Relaxed point defects in CuHg2GaSe4 (I-42m)

Each is one defect in a periodic cell, named by the atoms that it adds and removes. Nearby atoms may have rearranged, and its site needn't be the most stable one. Unless it was free, the lattice is the bulk crystal's, which may come from another functional.

One Se vacancy (Cu6Ga6Hg12Se23, charge +2), relaxed in r2SCAN+rVV10:
47
Lattice="2.8947 -8.6841 -5.9761 2.8947 8.6841 -5.9761 8.6841 -2.8947 5.9761" pbc="T T T"
Hg 5.735 -2.913 -9.078
Hg 8.945 -0.391 -8.614
Hg 5.416 3.166 -8.624
Se 4.327 -4.345 -7.254
Se 4.277 1.324 -7.264
Se 7.134 -1.567 -7.241
Ga 6.215 -5.387 -6.315
Cu 8.681 -2.921 -5.955
Cu 2.918 2.888 -6.024
Cu 2.955 -2.838 -5.948
Ga 5.817 0.004 -5.935
Ga 11.606 -0.015 -5.919
Ga 5.769 5.795 -5.925
Se 12.94 -4.349 -4.666
Se 10.093 -1.441 -4.694
Se 7.291 1.44 -4.699
Se 4.332 4.299 -4.685
Se 4.327 -1.407 -4.646
Se 7.304 -4.302 -4.539
Hg 8.794 -5.89 -2.975
Hg 11.432 -2.928 -3.009
Hg 5.724 -2.806 -2.965
Hg 8.691 0.01 -2.954
Hg 2.842 0.076 -3.018
Hg 5.878 2.894 -3.037
Se 10.158 -10.1 -1.306
Se 7.271 -7.228 -1.266
Se 10.127 -4.387 -1.258
Se 4.367 -4.317 -1.26
Se 1.489 -1.434 -1.318
Se 7.236 -1.45 -1.296
Se 4.38 1.438 -1.311
Se 10.176 1.454 -1.326
Se 7.233 4.368 -1.32
Cu 11.237 5.427 -0.358
Ga 8.677 2.878 -0.053
Cu 5.795 -5.795 -0.018
Ga 8.674 -2.905 0
Cu 5.843 0.014 -0.008
Se 10.144 -1.422 1.245
Se 10.219 -7.229 1.283
Se 7.202 -4.345 1.28
Se 4.326 -1.358 1.271
Se 7.268 1.417 1.271
Hg 8.677 -5.748 2.943
Hg 8.72 -0.041 2.949
Hg 5.801 -2.865 2.96

One Se vacancy (Cu6Ga6Hg12Se23, charge -2), loosely relaxed in r2SCAN+rVV10:
47
Lattice="2.8947 -8.6841 -5.9761 2.8947 8.6841 -5.9761 8.6841 -2.8947 5.9761" pbc="T T T"
Hg 6.012 -2.637 -9.019
Hg 7.703 0.332 -8.923
Se 4.346 -4.029 -7.478
Se 4.632 1.581 -7.257
Se 7.293 -1.526 -6.986
Ga 5.662 -5.552 -6.096
Cu 3.014 2.828 -5.988
Cu 8.637 2.878 -6.027
Ga 5.725 -0.04 -5.852
Cu 8.853 -2.956 -5.832
Hg 3.821 -6.727 -4.829
Se 4.362 4.389 -4.663
Se 7.238 -4.303 -4.65
Se 12.92 -4.277 -4.588
Se 4.277 -1.497 -4.565
Se 10.215 -1.436 -4.567
Se 7.26 1.428 -4.594
Hg 5.813 2.943 -2.964
Hg 8.512 -5.851 -2.891
Hg 8.665 -0.032 -2.888
Hg 2.919 0.079 -2.938
Hg 5.682 -3.084 -2.843
Hg 11.651 -2.673 -2.684
Se 10.179 -10.072 -1.301
Se 7.144 -7.395 -1.297
Se 4.147 -4.528 -1.348
Se 10.088 -4.345 -1.279
Se 1.493 -1.443 -1.252
Se 10.202 1.437 -1.256
Se 4.311 1.563 -1.258
Se 7.32 4.386 -1.298
Se 7.147 -1.465 -1.232
Cu 11.332 5.555 -0.187
Ga 3.05 -2.902 0.038
Ga 8.648 -2.91 0.043
Ga 8.71 2.881 0.031
Ga 8.726 -8.592 0.078
Cu 11.51 -5.828 0.052
Cu 5.667 -0.007 0.058
Se 7.24 -4.426 1.34
Se 10.135 -1.422 1.294
Se 7.169 1.481 1.291
Se 10.381 -7.467 1.429
Se 4.168 -1.28 1.445
Hg 8.872 -5.899 2.942
Hg 5.776 -2.782 2.872
Hg 8.732 0.125 2.968

One Se vacancy (Cu6Ga6Hg12Se23, charge -3, atomic moments summing to 0.6 μB), loosely relaxed in r2SCAN+rVV10:
47
Lattice="2.8947 -8.6841 -5.9761 2.8947 8.6841 -5.9761 8.6841 -2.8947 5.9761" pbc="T T T"
Hg 5.997 -2.63 -8.93
Hg 7.656 1.397 -8.402
Se 4.432 -4.171 -7.369
Se 7.378 -1.326 -7.171
Se 4.554 1.561 -7.218
Cu 8.771 -2.866 -5.958
Cu 2.946 2.851 -5.983
Cu 8.631 2.876 -6.041
Ga 5.755 -5.736 -5.936
Cu 2.88 -3.017 -5.893
Ga 5.736 -0.079 -5.893
Hg 3.839 -7.172 -4.978
Se 4.306 4.414 -4.669
Se 12.875 -4.375 -4.59
Se 7.329 -4.273 -4.643
Se 4.323 -1.536 -4.572
Se 10.222 -1.44 -4.613
Se 7.249 1.416 -4.621
Hg 5.792 2.97 -3.016
Hg 8.617 -5.831 -2.907
Hg 2.909 0.028 -2.947
Hg 8.679 -0.045 -2.923
Hg 5.725 -3.139 -2.85
Hg 11.646 -2.69 -2.75
Se 10.099 -10.172 -1.397
Se 4.124 -4.42 -1.279
Se 1.386 -1.467 -1.336
Se 4.381 1.498 -1.312
Se 10.179 1.452 -1.298
Se 7.293 4.385 -1.323
Se 7.362 -7.348 -1.191
Se 10.161 -4.366 -1.226
Se 7.183 -1.497 -1.242
Cu 11.223 5.465 -0.23
Ga 8.664 -2.94 0.049
Ga 2.955 -2.801 0.046
Cu 5.654 -0.079 0.049
Ga 8.645 2.838 0.005
Ga 8.874 -8.642 0.114
Se 10.127 -1.436 1.308
Se 7.169 1.394 1.29
Se 7.2 -4.391 1.352
Se 4.017 -1.155 1.439
Se 10.497 -7.551 1.51
Hg 8.874 -5.955 2.815
Hg 5.623 -2.698 2.77
Hg 8.739 0.097 3.036

One Ga vacancy (Cu6Ga5Hg12Se24, charge -3), relaxed in r2SCAN+rVV10:
47
Lattice="2.8947 -8.6841 -5.9761 2.8947 8.6841 -5.9761 8.6841 -2.8947 5.9761" pbc="T T T"
Cu 5.773 0.009 -11.87
Hg 6.028 -2.821 -8.885
Hg 8.566 -0.197 -8.892
Hg 5.602 2.799 -8.862
Se 4.35 -4.323 -7.282
Se 7.157 -1.366 -7.121
Se 4.449 1.342 -7.113
Cu 8.625 -2.883 -6.075
Cu 2.948 2.832 -6.062
Ga 5.783 -5.804 -5.98
Ga 11.542 -0.007 -5.966
Ga 5.794 5.754 -5.971
Cu 2.936 -2.842 -5.907
Cu 8.683 2.854 -5.886
Se 4.425 -1.347 -4.845
Se 7.167 1.365 -4.847
Se 7.211 -4.321 -4.681
Se 10.092 -1.475 -4.693
Se 4.338 4.31 -4.68
Se 4.348 -7.223 -4.624
Se 13.019 -4.349 -4.59
Hg 5.538 -2.808 -3.072
Hg 2.985 -0.215 -3.075
Hg 8.577 0.178 -3.084
Hg 5.958 2.751 -3.081
Hg 8.65 -5.746 -2.986
Hg 11.594 2.879 -2.978
Hg 8.653 5.792 -2.983
Hg 11.656 -2.639 -2.908
Se 7.241 -1.47 -1.373
Se 4.315 1.444 -1.354
Se 10.138 -10.136 -1.289
Se 7.223 -7.253 -1.323
Se 4.358 -4.371 -1.288
Se 10.152 -4.333 -1.317
Se 1.436 -1.427 -1.263
Se 10.137 1.422 -1.285
Se 7.227 4.315 -1.293
Cu 5.81 0.012 -0.078
Ga 8.697 -2.87 -0.032
Ga 8.724 2.916 0.025
Se 10.147 -7.241 1.281
Se 7.251 -4.328 1.3
Se 10.155 -1.455 1.303
Se 4.359 -1.418 1.268
Se 7.225 1.447 1.286
Hg 8.728 0.009 2.982

One Ga vacancy (Cu6Ga5Hg12Se24, charge -2, atomic moments summing to 0.8 μB), relaxed in r2SCAN+rVV10:
47
Lattice="2.8947 -8.6841 -5.9761 2.8947 8.6841 -5.9761 8.6841 -2.8947 5.9761" pbc="T T T"
Cu 5.778 0.012 -11.875
Hg 5.965 -2.82 -8.874
Hg 8.583 -0.166 -8.909
Hg 5.625 2.813 -8.876
Se 4.343 -4.326 -7.272
Se 7.209 -1.409 -7.137
Se 4.413 1.381 -7.121
Ga 5.789 -5.807 -5.981
Cu 8.66 -2.919 -6.02
Ga 11.545 -0.009 -5.978
Cu 2.921 2.861 -6.013
Ga 5.787 5.757 -5.975
Cu 2.945 -2.835 -5.891
Cu 8.685 2.859 -5.893
Se 4.446 -1.333 -4.868
Se 7.172 1.372 -4.857
Se 7.197 -4.325 -4.664
Se 10.097 -1.467 -4.677
Se 4.334 4.311 -4.659
Se 4.344 -7.224 -4.622
Se 13.025 -4.345 -4.599
Hg 5.515 -2.796 -3.07
Hg 3 -0.231 -3.076
Hg 8.55 0.171 -3.076
Hg 5.954 2.736 -3.075
Hg 8.667 -5.754 -2.985
Hg 11.651 -2.683 -2.908
Se 7.232 -1.472 -1.376
Se 4.314 1.438 -1.357
Se 10.141 -10.141 -1.292
Se 7.22 -7.245 -1.319
Se 4.355 -4.369 -1.287
Se 10.154 -4.339 -1.313
Se 1.435 -1.427 -1.267
Se 10.141 1.425 -1.307
Se 7.235 4.313 -1.305
Cu 5.806 0.005 -0.083
Ga 8.696 -2.864 -0.04
Ga 8.723 2.902 0.029
Se 10.149 -7.246 1.278
Se 7.252 -4.324 1.29
Se 10.156 -1.458 1.314
Se 4.352 -1.42 1.266
Se 7.219 1.438 1.278
Hg 8.711 -5.785 2.979
Hg 5.773 -2.883 2.979
Hg 8.715 0.021 2.987

One interstitial Se atom (Cu6Ga6Hg12Se25, charge -2), loosely relaxed in r2SCAN+rVV10:
49
Lattice="2.8947 -8.6841 -5.9761 2.8947 8.6841 -5.9761 8.6841 -2.8947 5.9761" pbc="T T T"
Hg 5.795 2.754 -8.965
Hg 8.784 -0.176 -8.874
Hg 5.826 -2.996 -8.655
Se 4.293 1.413 -7.237
Se 7.253 -1.474 -7.134
Se 4.434 -4.656 -6.927
Cu 8.713 2.801 -5.956
Ga 5.759 5.643 -5.964
Cu 3.07 -2.97 -5.882
Cu 8.771 -2.858 -5.859
Ga 11.668 -0.079 -5.909
Ga 5.738 -0.011 -5.893
Ga 6.048 -5.774 -5.725
Se 13.19 -3.725 -5.272
Se 4.241 4.292 -4.653
Se 10.202 -1.442 -4.558
Se 4.138 -1.237 -4.581
Se 7.211 1.452 -4.63
Se 4.572 -7.305 -4.526
Se 7.35 -4.206 -4.454
Se 12.105 -6.172 -3.565
Hg 11.899 -3.118 -3.094
Hg 5.499 -2.856 -3.098
Hg 2.572 0.724 -3.069
Hg 8.789 -5.888 -2.93
Hg 8.663 0.006 -2.941
Hg 5.756 2.941 -2.912
Hg 11.626 2.873 -2.928
Hg 8.847 5.738 -2.864
Se 1.74 -1.511 -1.489
Se 10.35 -10.009 -1.396
Se 7.205 -1.613 -1.417
Se 4.367 -4.454 -1.29
Se 10.25 -4.41 -1.273
Se 4.29 1.333 -1.32
Se 10.082 1.514 -1.294
Se 7.209 4.42 -1.299
Se 7.3 -7.331 -1.238
Cu 0.586 0.178 -0.275
Ga 8.673 -3.041 -0.098
Cu 5.626 -0.37 -0.145
Cu 11.491 0.004 -0.028
Ga 8.772 3.06 0.117
Se 6.605 1.599 0.724
Se 9.765 -1.266 1.105
Se 10.197 -7.27 1.349
Se 7.247 -4.428 1.305
Se 4.336 -1.661 1.35
Hg 7.889 0.238 2.621

One interstitial Se atom (Cu6Ga6Hg12Se25, charge -1, atomic moments summing to 0.7 μB), loosely relaxed in r2SCAN+rVV10:
49
Lattice="2.8947 -8.6841 -5.9761 2.8947 8.6841 -5.9761 8.6841 -2.8947 5.9761" pbc="T T T"
Hg 5.72 -2.78 -8.985
Hg 5.771 2.787 -8.953
Hg 8.721 -0.08 -8.871
Se 7.225 -1.48 -7.214
Se 4.312 1.425 -7.226
Se 4.536 -4.544 -7.139
Cu 3.064 -2.999 -6.03
Ga 5.737 5.659 -5.952
Cu 8.748 -2.812 -5.906
Ga 5.796 0.002 -5.927
Ga 11.647 -0.007 -5.91
Cu 8.709 2.849 -5.946
Ga 6.039 -5.702 -5.807
Se 13.393 -3.872 -4.97
Se 4.254 -1.379 -4.668
Se 4.572 -7.183 -4.569
Se 10.175 -1.398 -4.592
Se 7.244 1.46 -4.624
Se 4.27 4.281 -4.617
Se 7.4 -4.213 -4.507
Se 11.765 -6.13 -3.544
Hg 11.73 -3.001 -3.07
Hg 5.597 -2.925 -3.057
Hg 2.768 0.269 -3.114
Hg 8.767 -5.903 -2.962
Hg 11.626 2.862 -2.967
Hg 8.656 0.027 -2.891
Hg 5.798 2.915 -2.889
Hg 8.783 5.736 -2.888
Se 7.218 -1.6 -1.379
Se 1.601 -1.478 -1.388
Se 10.264 -10.054 -1.325
Se 4.345 -4.429 -1.275
Se 4.307 1.363 -1.323
Se 10.126 1.502 -1.25
Se 7.282 -7.278 -1.241
Se 10.191 -4.357 -1.241
Se 7.257 4.399 -1.22
Cu 5.512 -0.427 -0.203
Cu 0.458 0.28 -0.209
Ga 8.688 -2.973 -0.013
Cu 11.538 0.002 0.011
Ga 8.804 3.047 0.112
Se 6.619 1.366 0.787
Se 9.94 -1.327 1.238
Se 10.231 -7.231 1.314
Se 7.239 -4.392 1.33
Se 4.266 -1.64 1.384
Hg 8.078 0.044 2.638

One interstitial Hg atom (Cu6Ga6Hg13Se24, charge +2), loosely relaxed in r2SCAN+rVV10:
49
Lattice="2.8947 -8.6841 -5.9761 2.8947 8.6841 -5.9761 8.6841 -2.8947 5.9761" pbc="T T T"
Hg 5.89 -2.765 -8.895
Hg 5.741 2.881 -8.919
Se 4.317 -4.442 -7.29
Se 7.204 -1.33 -7.247
Se 4.201 1.53 -7.25
Cu 2.905 -8.636 -5.999
Cu 8.634 -2.806 -5.999
Ga 5.695 0.098 -5.968
Ga 5.83 -5.805 -5.92
Ga 11.5 0.078 -5.943
Se 4.41 -1.564 -4.754
Se 4.313 -7.218 -4.667
Se 7.328 -4.351 -4.709
Se 13.02 -4.325 -4.727
Se 10.053 -1.404 -4.683
Se 7.23 1.484 -4.718
Se 4.36 4.412 -4.676
Hg 11.575 -2.84 -3.082
Hg 5.791 -8.689 -3.02
Hg 5.884 -2.992 -2.992
Hg 8.631 0.025 -2.995
Hg 5.758 2.842 -3.04
Hg 8.733 -5.781 -2.944
Hg 3.206 -0.273 -2.888
Se 7.084 4.53 -1.484
Se 7.206 -7.212 -1.352
Se 10.067 1.573 -1.392
Se 4.335 -4.331 -1.328
Se 10.196 -4.313 -1.338
Se 1.423 -1.421 -1.325
Se 7.247 -1.45 -1.309
Se 4.376 1.455 -1.292
Se 9.791 -10.365 -1.177
Ga 8.553 3.139 -0.236
Cu 5.768 -5.784 -0.062
Cu 11.577 -5.813 -0.075
Ga 2.908 -2.852 -0.052
Ga 8.682 -2.925 -0.056
Cu 5.879 0.052 -0.04
Cu 11.488 0.115 0.065
Se 10.181 -7.254 1.248
Se 7.271 -4.416 1.222
Se 4.33 -1.335 1.196
Se 7.25 1.585 1.174
Se 10.242 -1.644 1.371
Hg 9.765 1.183 1.752
Hg 5.719 -2.954 2.68
Hg 8.787 -5.797 2.92
Hg 8.952 -0.956 3.59

One interstitial Hg atom (Cu6Ga6Hg13Se24, charge +1, atomic moments summing to 0.7 μB), loosely relaxed in r2SCAN+rVV10:
49
Lattice="2.8947 -8.6841 -5.9761 2.8947 8.6841 -5.9761 8.6841 -2.8947 5.9761" pbc="T T T"
Hg 8.715 -0.054 -8.969
Hg 5.751 2.87 -8.942
Hg 5.826 -2.738 -8.849
Se 4.22 1.512 -7.264
Se 7.216 -1.361 -7.219
Se 4.36 -4.432 -7.101
Cu 2.925 -8.621 -5.999
Cu 8.649 -2.849 -5.979
Ga 5.702 0.089 -5.969
Ga 11.511 0.054 -5.944
Ga 5.863 -5.825 -5.846
Se 12.993 -4.255 -4.758
Se 7.382 -4.392 -4.655
Se 4.399 -1.521 -4.716
Se 10.052 -1.411 -4.681
Se 7.192 1.509 -4.713
Se 4.352 4.463 -4.73
Se 4.338 -7.267 -4.626
Hg 11.545 -2.861 -3.052
Hg 5.679 2.92 -3.064
Hg 8.831 -5.914 -2.969
Hg 5.894 -2.982 -3.043
Hg 8.603 0.037 -3.027
Hg 3.09 -0.161 -2.947
Se 7.103 4.506 -1.471
Se 4.355 -4.328 -1.371
Se 10.046 1.556 -1.415
Se 7.216 -7.223 -1.338
Se 10.189 -4.369 -1.335
Se 7.25 -1.477 -1.341
Se 1.438 -1.409 -1.321
Se 4.354 1.467 -1.317
Se 9.871 -10.31 -1.218
Ga 8.543 3.092 -0.2
Cu 5.739 -5.801 -0.082
Ga 8.658 -2.979 -0.077
Ga 2.944 -2.856 -0.073
Cu 5.833 0.017 -0.113
Cu 11.573 -5.804 0.007
Cu 11.492 0.092 0.017
Se 7.236 1.484 1.135
Se 7.234 -4.437 1.212
Se 4.36 -1.348 1.195
Se 10.14 -7.25 1.287
Se 10.168 -1.653 1.301
Hg 9.878 1.292 1.76
Hg 5.741 -2.947 2.727
Hg 8.749 -5.758 2.954
Hg 8.986 -0.747 3.54

One interstitial Ga atom (Cu6Ga7Hg12Se24, charge +3), relaxed in r2SCAN+rVV10:
49
Lattice="2.8947 -8.6841 -5.9761 2.8947 8.6841 -5.9761 8.6841 -2.8947 5.9761" pbc="T T T"
Hg 5.886 -2.825 -9.043
Hg 8.636 -0.111 -9.045
Hg 5.878 2.823 -8.848
Se 4.256 1.521 -7.254
Se 4.532 -4.259 -7.235
Se 7.198 -1.413 -7.247
Cu 8.666 -2.811 -5.983
Ga 11.593 -0.054 -5.977
Ga 5.741 0.069 -6.012
Cu 8.71 2.813 -5.993
Ga 5.835 -5.828 -5.919
Se 4.175 -1.343 -4.764
Se 4.283 4.325 -4.756
Se 4.338 -7.246 -4.68
Se 7.295 -4.301 -4.685
Se 13.068 -4.253 -4.665
Se 10.186 -1.538 -4.675
Se 7.12 1.563 -4.705
Hg 8.701 0.069 -3.351
Hg 5.455 -3.037 -3.287
Hg 5.694 3.005 -2.99
Hg 11.624 -2.915 -2.924
Hg 8.305 -5.627 -2.731
Hg 3.204 -0.175 -2.663
Se 7.37 -1.527 -1.371
Se 10.013 1.543 -1.369
Se 10.072 -10.223 -1.334
Se 7.155 -7.393 -1.28
Se 10.181 -4.464 -1.329
Se 4.442 -4.322 -1.28
Se 1.387 -1.456 -1.271
Se 7.163 4.445 -1.334
Se 4.5 1.48 -1.2
Cu 11.57 -11.514 -0.01
Cu 11.588 -5.901 -0.027
Ga 8.706 -3.109 0.008
Ga 2.9 -2.915 -0.018
Cu 5.956 -0.03 0.02
Ga 8.687 0.003 0.008
Cu 11.413 0.019 -0.005
Ga 8.66 3.131 -0.005
Se 4.371 -1.429 1.22
Se 10.249 -7.388 1.273
Se 7.202 -4.456 1.316
Se 10.027 -1.507 1.378
Se 7.35 1.519 1.377
Hg 9.032 -5.677 2.742
Hg 5.731 -2.907 2.893
Hg 8.699 0.086 3.372

Se in place of one Cu atom (Cu5Ga6Hg12Se25, charge +1), relaxed in r2SCAN+rVV10:
48
Lattice="2.8947 -8.6841 -5.9761 2.8947 8.6841 -5.9761 8.6841 -2.8947 5.9761" pbc="T T T"
Hg 5.662 -2.829 -9.1
Hg 8.775 -0.22 -8.863
Hg 5.479 2.957 -8.809
Se 4.373 -4.304 -7.282
Se 7.167 -1.523 -7.314
Se 4.231 1.31 -7.274
Ga 5.937 -5.668 -6.046
Cu 2.914 -2.908 -5.97
Cu 8.705 -2.824 -6.002
Ga 5.804 -0.02 -5.988
Ga 11.464 0.115 -5.854
Cu 8.676 2.857 -5.928
Ga 5.864 5.616 -5.883
Se 12.898 -4.387 -4.791
Se 7.321 -4.252 -4.672
Se 4.372 -1.496 -4.703
Se 7.225 1.425 -4.666
Se 4.273 4.276 -4.684
Se 4.544 -7.02 -4.563
Se 10.087 -1.429 -4.64
Hg 11.501 -3.061 -3.057
Hg 3.052 0.14 -3.143
Hg 8.666 -5.776 -2.973
Hg 5.752 -2.944 -2.972
Hg 5.789 2.917 -3.007
Hg 8.623 -0.024 -2.941
Hg 11.506 2.93 -2.857
Hg 8.724 5.72 -2.902
Se 1.801 -1.601 -1.422
Se 9.999 -9.862 -1.345
Se 7.166 -7.211 -1.306
Se 4.367 -4.47 -1.305
Se 7.196 -1.508 -1.28
Se 4.387 1.432 -1.299
Se 10.085 1.406 -1.268
Se 7.193 4.341 -1.292
Se 10.108 -4.392 -1.248
Se 0.58 0.524 -0.398
Ga 8.657 -2.928 0.03
Cu 5.74 -0.088 -0.017
Cu 11.542 -0.06 -0.021
Ga 8.563 2.814 0.026
Se 10.116 -7.156 1.342
Se 7.218 -4.381 1.342
Se 4.375 -1.525 1.325
Se 10.077 -1.436 1.311
Se 7.095 1.381 1.28
Hg 8.73 0.163 2.925

Se in place of one Hg atom (Cu6Ga6Hg11Se25, charge +1, atomic moments summing to 0.8 μB), relaxed in r2SCAN+rVV10:
48
Lattice="2.8947 -8.6841 -5.9761 2.8947 8.6841 -5.9761 8.6841 -2.8947 5.9761" pbc="T T T"
Hg 5.76 -2.793 -8.98
Hg 8.678 -0.063 -8.873
Se 4.348 -4.313 -7.315
Se 7.217 -1.453 -7.215
Se 4.376 1.514 -7.148
Ga 11.542 -0.048 -6.052
Ga 5.874 -5.681 -6.048
Cu 2.944 -2.855 -5.992
Cu 8.661 2.888 -5.954
Cu 8.709 -2.869 -5.943
Ga 5.786 0.007 -5.89
Cu 2.908 2.943 -5.907
Ga 5.819 5.773 -5.922
Se 4.379 -7.247 -4.81
Se 13.02 -4.266 -4.691
Se 7.24 -4.275 -4.645
Se 4.373 -1.501 -4.618
Se 10.162 -1.459 -4.648
Se 7.263 1.436 -4.611
Se 4.324 4.379 -4.611
Se 2.663 -6.044 -3.528
Hg 8.721 -5.763 -3.032
Hg 8.668 -0.062 -2.951
Hg 2.927 -0.001 -3.007
Hg 5.79 2.907 -2.975
Hg 8.642 5.771 -3.025
Hg 5.655 -3.06 -2.85
Hg 11.67 -2.814 -2.885
Hg 11.512 2.952 -2.905
Se 10.137 -10.15 -1.358
Se 7.239 -7.197 -1.318
Se 10.152 -4.351 -1.305
Se 1.494 -1.461 -1.298
Se 7.202 -1.499 -1.297
Se 4.358 1.436 -1.283
Se 10.129 1.422 -1.277
Se 7.225 4.367 -1.289
Se 4.238 -4.472 -1.208
Ga 8.702 -2.897 -0.015
Cu 5.831 0.002 -0.009
Ga 8.697 2.926 0
Se 10.148 -7.214 1.19
Se 7.248 -4.373 1.283
Se 10.153 -1.453 1.293
Se 4.344 -1.373 1.306
Se 7.252 1.454 1.282
Hg 8.704 0.003 2.959
Cu 8.705 -2.9 5.904

Se in place of one Ga atom (Cu6Ga5Hg12Se25, charge +1), relaxed in r2SCAN+rVV10:
48
Lattice="2.8947 -8.6841 -5.9761 2.8947 8.6841 -5.9761 8.6841 -2.8947 5.9761" pbc="T T T"
Hg 5.848 -2.831 -8.908
Hg 5.73 2.87 -8.948
Se 4.363 -4.344 -7.29
Se 7.514 -1.602 -7.271
Se 4.124 1.618 -7.241
Se 5.784 -0.02 -6.061
Ga 5.777 -5.796 -5.958
Ga 5.795 5.77 -5.98
Cu 2.904 8.665 -5.956
Cu 8.795 -3.073 -5.938
Se 4.309 -7.248 -4.659
Se 10.119 -1.456 -4.708
Se 7.315 1.531 -4.673
Se 4.323 4.351 -4.665
Se 7.24 -4.37 -4.65
Se 13.049 -4.342 -4.645
Se 4.208 -1.53 -4.635
Hg 5.835 -8.671 -3.049
Hg 8.718 -5.8 -2.97
Hg 5.786 -2.916 -2.987
Hg 11.574 -2.871 -3.014
Hg 8.683 -0.052 -2.993
Hg 5.731 2.897 -2.974
Hg 2.831 0.047 -2.941
Se 10.094 1.48 -1.351
Se 10.163 -10.149 -1.282
Se 7.245 -7.246 -1.313
Se 4.33 -4.373 -1.314
Se 10.153 -4.34 -1.31
Se 1.431 -1.464 -1.281
Se 7.224 -1.454 -1.313
Se 4.345 1.428 -1.275
Se 7.295 4.292 -1.347
Ga 8.692 -8.694 -0.018
Cu 5.826 -5.761 -0.032
Cu 11.563 -5.84 -0.027
Ga 8.68 -2.912 -0.018
Cu 5.806 -0.007 -0.01
Ga 8.694 2.884 0.028
Cu 11.442 0.146 0.062
Se 10.126 -7.237 1.297
Se 7.225 -4.336 1.298
Se 4.371 -1.457 1.264
Se 10.106 -1.447 1.295
Se 7.225 1.431 1.295
Hg 8.693 -5.763 2.967
Hg 5.806 -2.843 2.99
Hg 8.67 0.012 2.994

Cu in place of one Se atom (Cu7Ga6Hg12Se23, charge +1), relaxed in r2SCAN+rVV10:
48
Lattice="2.8947 -8.6841 -5.9761 2.8947 8.6841 -5.9761 8.6841 -2.8947 5.9761" pbc="T T T"
Hg 5.769 -2.776 -8.967
Hg 8.543 0.146 -8.917
Se 4.632 1.632 -7.466
Se 4.296 -4.251 -7.212
Se 7.229 -1.423 -7.226
Cu 3.037 2.88 -6.092
Ga 5.822 -5.598 -5.952
Cu 14.259 -2.974 -5.987
Ga 5.713 0.058 -5.986
Cu 8.529 3.011 -6.006
Cu 8.649 -2.844 -5.876
Ga 11.56 0.071 -5.886
Ga 5.792 5.765 -5.944
Se 4.356 -1.48 -4.667
Se 7.214 1.462 -4.654
Se 12.875 -4.26 -4.553
Se 10.122 -1.44 -4.612
Se 4.267 4.373 -4.637
Se 7.201 -4.254 -4.54
Hg 3.441 -6.781 -4.106
Hg 2.891 0.004 -3.111
Hg 8.671 0.045 -2.955
Hg 5.84 2.988 -3.02
Hg 8.716 -5.782 -2.946
Hg 8.617 5.848 -2.873
Hg 5.634 -2.94 -2.751
Hg 11.519 -2.691 -2.687
Se 4.064 -4.451 -1.388
Se 10.137 -10.041 -1.267
Se 7.203 -1.4 -1.269
Se 10.178 1.491 -1.278
Se 7.191 -7.153 -1.231
Se 10.104 -4.342 -1.193
Se 1.469 -1.301 -1.175
Se 4.233 1.444 -1.182
Se 7.158 4.358 -1.217
Ga 8.646 -2.846 0.041
Ga 8.689 2.912 0.033
Cu 5.791 0.025 0.052
Cu 11.474 -5.832 0.164
Cu 2.317 0.616 0.337
Se 10.182 -1.365 1.229
Se 7.128 -4.275 1.326
Se 7.235 1.454 1.331
Se 4.268 -1.344 1.356
Se 10.273 -7.432 1.496
Hg 8.612 -5.829 2.864
Hg 8.781 0.04 2.987

Cu in place of one Se atom (Cu7Ga6Hg12Se23, charge +3), relaxed in r2SCAN+rVV10:
48
Lattice="2.8947 -8.6841 -5.9761 2.8947 8.6841 -5.9761 8.6841 -2.8947 5.9761" pbc="T T T"
Hg 5.939 -2.614 -9.318
Hg 8.933 -0.433 -8.557
Hg 5.438 3.152 -8.591
Se 4.56 -4.216 -7.313
Se 4.3 1.282 -7.268
Se 7.135 -1.641 -7.194
Ga 6.28 -5.431 -6.246
Cu 2.95 2.841 -6.032
Cu 8.657 2.829 -5.971
Cu 8.665 -3.03 -5.926
Cu 2.973 -2.92 -5.9
Ga 5.793 -0.054 -5.912
Ga 5.81 5.753 -5.911
Ga 11.489 -0.089 -5.848
Se 12.848 -4.28 -4.689
Se 7.243 1.411 -4.678
Se 4.347 4.268 -4.694
Se 4.326 -1.469 -4.605
Se 9.985 -1.504 -4.635
Se 7.338 -4.373 -4.453
Hg 8.624 5.7 -3.139
Hg 2.941 0.115 -3.013
Hg 5.879 2.911 -3.004
Hg 8.827 -5.965 -2.891
Hg 11.349 -2.909 -2.932
Hg 5.769 -2.822 -2.939
Hg 8.637 0.033 -2.924
Se 10.086 -10.116 -1.28
Se 7.26 -1.482 -1.251
Se 4.447 1.413 -1.267
Se 10.196 1.411 -1.313
Se 7.273 4.359 -1.306
Se 7.243 -7.271 -1.232
Se 10.157 -4.449 -1.201
Se 4.396 -4.343 -1.248
Se 1.587 -1.341 -1.221
Cu 11.385 -8.259 -0.515
Cu 11.26 5.451 -0.334
Ga 8.692 -2.951 0.016
Cu 5.866 -0.036 0.033
Ga 8.696 2.83 -0.047
Se 10.178 -1.468 1.25
Se 7.242 -4.436 1.273
Se 4.317 -1.356 1.303
Se 7.265 1.408 1.284
Se 10.114 -7.273 1.359
Hg 8.819 0.002 2.869
Hg 8.621 -5.514 3.191
